Relaxed surfaces of AlOTi3 (Pm-3m)

Miller indices refer to the conventional cell with roughly a = 4.1 Å. A slab's termination, or an adsorbate's site, needn't be the most stable one. Unless it was free, the lattice is the bulk crystal's, which may come from another functional.

A (100) slab (3 Al, 3 O and 9 Ti atoms, net moment 0.6 μB), relaxed in r2SCAN with the first 5 atoms held:
15
Lattice="4.1069 0 0 0 4.1069 0 0 0 24.9672" pbc="T T F"
Ti 2.053 0 11.457
Ti 0 2.053 11.457
O 2.053 2.053 11.457
Al 0 0 13.51
Ti 2.053 2.053 13.51
O 2.053 2.053 7.214
Ti 2.053 0 7.645
Ti 0 2.053 7.645
Al 0 0 9.432
Ti 2.053 2.053 9.416
Ti 2.053 0 15.434
Ti 0 2.053 15.434
O 2.053 2.053 15.588
Al 0 0 17.54
Ti 2.053 2.053 17.565

A (111) slab (5 Al, 5 O and 15 Ti atoms, net moment 8.5 μB), relaxed in r2SCAN with the first 10 atoms held:
25
Lattice="5.808 0 0 2.904 5.0299 0 0 0 25.37" pbc="T T F"
Al 0 0 10.907
Ti 2.904 0 10.907
Ti 1.452 2.515 10.907
Ti 4.356 2.515 10.907
O 2.904 1.677 12.092
Ti 1.452 0.838 13.278
Ti 4.356 0.838 13.278
Ti 2.904 3.353 13.278
Al 5.808 3.353 13.278
O 0 0 14.463
O 0 0 7.594
Ti 5.808 1.721 8.461
Ti 4.394 4.17 8.461
Ti 7.222 4.17 8.461
Al 2.904 1.677 8.605
O 5.808 3.353 9.685
Ti 5.808 1.699 15.61
Ti 4.376 4.18 15.61
Ti 7.24 4.18 15.61
Al 2.904 1.677 15.699
O 5.808 3.353 16.871
Ti 2.904 0.057 17.973
Ti 1.502 2.486 17.973
Ti 4.306 2.486 17.973
Al 0 0 18.112
